Relaxed crystal structures

LiYCu2As2 (P-3m1), relaxed in r2SCAN+U:
{"group": "P-3m1", "cell": {"a": 4.116, "c": 6.746}, "sites": [["Y", "1a", 0, 0, 0], ["Li", "1b", 0, 0, 0.5], ["As", "2d", "1/3", "2/3", 0.2571], ["Cu", "2d", "1/3", "2/3", 0.6573]]}

YCuCdAs2 (P3m1), relaxed in r2SCAN+U:
{"group": "P3m1", "cell": {"a": 4.188, "c": 7.157}, "sites": [["Y", "1a", 0, 0, 0], ["As", "1b", "1/3", "2/3", 0.2303], ["As", "1c", "2/3", "1/3", 0.7639], ["Cu", "1b", "1/3", "2/3", 0.7128], ["Cd", "1c", "2/3", "1/3", 0.3965]]}

TmCuZnAs2 (P3m1), relaxed in r2SCAN:
{"group": "P3m1", "cell": {"a": 4.058, "c": 6.65}, "sites": [["Tm", "1a", 0, 0, 0], ["As", "1b", "1/3", "2/3", 0.2652], ["As", "1c", "2/3", "1/3", 0.7683], ["Cu", "1b", "1/3", "2/3", 0.6555], ["Zn", "1c", "2/3", "1/3", 0.3965]]}

SmCuZnAs2 (P3m1), relaxed in r2SCAN+U:
{"group": "P3m1", "cell": {"a": 4.136, "c": 6.791}, "sites": [["Sm", "1a", 0, 0, 0], ["As", "1b", "1/3", "2/3", 0.2724], ["As", "1c", "2/3", "1/3", 0.7575], ["Cu", "1b", "1/3", "2/3", 0.6559], ["Zn", "1c", "2/3", "1/3", 0.3926]]}

SrCuAs (P63/mmc), relaxed in r2SCAN+U:
{"group": "P6_3/mmc", "cell": {"a": 4.265, "c": 8.528}, "sites": [["Sr", "2a", 0, 0, 0], ["Cu", "2c", "1/3", "2/3", 0.25], ["As", "2d", "1/3", "2/3", 0.75]]}

CaMgCu2As2 (P-3m1), relaxed in r2SCAN:
{"group": "P-3m1", "cell": {"a": 4.113, "c": 7.384}, "sites": [["Ca", "1a", 0, 0, 0], ["Mg", "1b", 0, 0, 0.5], ["Cu", "2d", "1/3", "2/3", 0.2984], ["As", "2d", "1/3", "2/3", 0.7398]]}

CaMgCu2As2 (R-3m), relaxed in r2SCAN:
{"group": "R-3m", "cell": {"a": 4.216, "c": 43.921}, "sites": [["Ca", "6c", 0, 0, 0.0822], ["Mg", "6c", 0, 0, 0.3118], ["As", "6c", 0, 0, 0.3743], ["As", "6c", 0, 0, 0.2098], ["Cu", "6c", 0, 0, 0.4687], ["Cu", "6c", 0, 0, 0.1547]]}

CaMgCu2As2 (P21/m), relaxed in r2SCAN:
{"group": "P2_1/m", "cell": {"a": 7.277, "b": 4.067, "c": 7.235, "beta": 87.7}, "sites": [["Ca", "2e", 0.0062, 0.25, 0.2331], ["Mg", "2e", 0.5184, 0.25, 0.292], ["Cu", "2e", 0.2622, 0.25, 0.5743], ["Cu", "2e", 0.6261, 0.25, 0.933], ["As", "2e", 0.7452, 0.25, 0.6017], ["As", "2e", 0.2653, 0.25, 0.9051]]}

CaCuAs (P-6m2), relaxed in r2SCAN:
{"group": "P-6m2", "cell": {"a": 4.102, "c": 4.137}, "sites": [["Ca", "1a", 0, 0, 0], ["Cu", "1d", "1/3", "2/3", 0.5], ["As", "1f", "2/3", "1/3", 0.5]]}

CaCuAs (P4/nmm), relaxed in r2SCAN:
{"group": "P4/nmm", "origin": 2, "cell": {"a": 4.155, "c": 6.715}, "sites": [["Cu", "2a", 0.75, 0.25, 0], ["As", "2c", 0.25, 0.25, 0.2236], ["Ca", "2c", 0.25, 0.25, 0.6825]]}
